Relaxed structures from a DFT study of the Σ3 (111)[1-10] symmetric tilt grain boundary in rock-salt ZrN

They can include metastable forms and reference structures, such as a clean host or a free molecule. Learned potentials proposed many of the starting structures, and made any amorphous part.

One form of the boundary (ZrN), relaxed in r2SCAN:
{"group": "P6_3/mmc", "cell": {"a": 3.243, "c": 26.631}, "sites": [["N", "2a", 0, 0, 0], ["N", "4f", "1/3", "2/3", 0.1002], ["N", "4f", "1/3", "2/3", 0.6973], ["Zr", "2c", "1/3", "2/3", 0.25], ["Zr", "4e", 0, 0, 0.1494], ["Zr", "4f", "1/3", "2/3", 0.5491]]}

The cleaved cell (10 N and 10 Zr atoms, net moment 0.7 μB), relaxed in r2SCAN:
20
Lattice="3.2427 0 0 1.6214 2.8083 0 0 0 39.6313" pbc="T T F"
Zr 0.809 0.471 7.392
N 4.052 2.343 8.673
Zr 2.43 1.407 9.946
N 0.809 0.471 11.298
Zr 4.052 2.343 12.662
N 2.43 1.407 13.941
Zr 0.809 0.471 15.243
N 4.052 2.343 16.621
Zr 2.43 1.407 17.933
N 0.809 0.471 19.194
Zr 4.052 2.343 20.602
N 0.809 0.471 22.002
Zr 2.43 1.407 23.29
N 4.052 2.343 24.584
Zr 0.809 0.471 25.94
N 2.43 1.407 27.299
Zr 4.052 2.343 28.602
N 0.809 0.471 29.803
Zr 2.43 1.407 31.485
N 4.052 2.343 32.239

The cleaved cell (10 N and 10 Zr atoms, net moment 0.7 μB), relaxed in r2SCAN:
20
Lattice="3.2427 0 0 1.6214 2.8083 0 0 0 39.6313" pbc="T T F"
N 4.052 2.343 7.392
Zr 2.43 1.407 8.147
N 0.809 0.471 9.828
Zr 4.052 2.343 11.029
N 2.43 1.407 12.333
Zr 0.809 0.471 13.692
N 4.052 2.343 15.047
Zr 2.43 1.407 16.341
N 0.809 0.471 17.63
Zr 4.052 2.343 19.029
N 0.809 0.471 20.437
Zr 2.43 1.407 21.699
N 4.052 2.343 23.01
Zr 0.809 0.471 24.388
N 2.43 1.407 25.69
Zr 4.052 2.343 26.97
N 0.809 0.471 28.333
Zr 2.43 1.407 29.685
N 4.052 2.343 30.958
Zr 0.809 0.471 32.239

The cleaved cell (6 N and 6 Zr atoms, net moment 0.8 μB), relaxed in r2SCAN with forces of up to 0.10 eV/Å left:
12
Lattice="3.2427 0 0 -1.6214 2.8083 0 0 0 28.886" pbc="T T F"
Zr 0.001 1.872 7.351
N -1.621 2.808 8.633
Zr 1.622 0.936 9.91
N 0.001 1.872 11.26
Zr -1.621 2.808 12.618
N 1.622 0.936 13.896
Zr 0.001 1.872 15.211
N -1.621 2.808 16.593
Zr 1.622 0.936 17.898
N 0.001 1.872 19.098
Zr -1.621 2.808 20.78
N 1.622 0.936 21.535
